Relaxed structures: Al0.75Ga0.25As0.375Sb0.625/Al0.75Ga0.25As0.1875Sb0.8125 on InP(001)

Each layer is strained to the substrate's lattice, and an alloy is one quasirandom cell.

A superlattice of the two layers (Al35As15Ga13Sb33), relaxed in r2SCAN:
96
Lattice="8.3226 0 0 0 8.3226 0 0 0 36.7915" pbc="T T T"
Ga 0.109 4.159 0.758
Al 0.005 0.002 0.896
Ga 4.047 4.16 0.858
Al 4.167 0 0.981
As 2.044 0 2.303
As 2.029 4.162 2.296
Sb 6.285 4.162 2.29
As 6.292 8.319 2.314
Ga 2 2.08 3.69
Al 1.979 6.246 3.681
Al 6.368 1.969 3.783
Al 6.364 6.351 3.793
As 0.048 2.045 5.228
Sb 4.144 2.043 5.216
As 0.049 6.276 5.233
Sb 4.132 6.278 5.214
Al 0.023 4.157 6.572
Al 0.109 0.002 6.685
Al 4.163 4.161 6.75
Al 4.034 8.321 6.863
As 2.029 0.004 8.267
Sb 6.274 -0.001 8.264
Sb 2.045 4.156 8.278
Sb 6.298 4.164 8.258
Ga 2.06 1.975 9.77
Al 2.063 6.361 9.757
Al 6.251 2.085 9.865
Al 6.255 6.24 9.877
Sb 0.034 2.042 11.417
Sb 4.118 2.046 11.419
Sb 0.041 6.282 11.426
Sb 4.117 6.278 11.426
Ga 0.112 4.158 12.933
Ga 4.038 4.158 12.982
Al 0.012 0.003 13.07
Al 4.152 0.002 13.104
Sb 6.268 4.16 14.433
As 2.054 0.002 14.468
As 6.274 0.002 14.451
As 2.041 4.16 14.453
Al 1.985 6.241 15.838
Al 6.353 1.97 15.926
Ga 2.002 2.085 15.855
Al 6.351 6.353 15.928
As 0.034 2.046 17.364
Sb 4.145 2.04 17.384
As 0.035 6.277 17.362
Sb 4.138 6.281 17.375
Ga 8.32 4.16 18.712
Al 0.097 8.321 18.814
Ga 4.174 4.164 18.881
Al 4.035 8.318 19.031
Sb 6.286 0 20.423
Sb 2.038 4.162 20.359
Sb 6.29 4.162 20.406
As 2.006 8.321 20.407
Al 2.039 1.989 21.868
Al 2.038 6.333 21.87
Al 6.267 2.083 22.03
Al 6.267 6.241 22.034
Sb 4.094 2.069 23.524
Sb 4.092 6.252 23.529
Sb 0.054 2.069 23.594
Sb 0.056 6.254 23.598
Al 4.03 4.157 25.141
Al 0.114 0.003 25.211
Al 4.043 0.002 25.161
Ga 0.112 4.159 25.173
Sb 6.235 4.165 26.646
As 2.091 0.003 26.675
As 2.084 4.156 26.659
Sb 6.229 8.319 26.654
Al 2.081 6.234 28.048
Ga 2.083 2.089 28.08
Al 6.243 2.074 28.246
Al 6.243 6.249 28.26
Sb 0.058 2.062 29.766
Sb 4.106 2.065 29.759
Sb 0.067 6.259 29.765
Sb 4.096 6.255 29.758
Ga 0.041 4.161 31.324
Ga 4.125 4.161 31.311
Al 0.122 8.32 31.416
Al 4.041 8.319 31.398
Sb 6.233 0.001 32.895
Sb 2.093 4.16 32.939
Sb 6.235 4.161 32.867
As 2.093 8.322 32.906
Al 2.101 1.956 34.408
Al 2.1 6.364 34.408
Al 6.224 2.09 34.499
Al 6.226 6.233 34.5
Sb 0.033 2.041 36.028
Sb 0.035 6.281 36.03
Sb 4.13 2.044 36.1
Sb 4.13 6.278 36.099
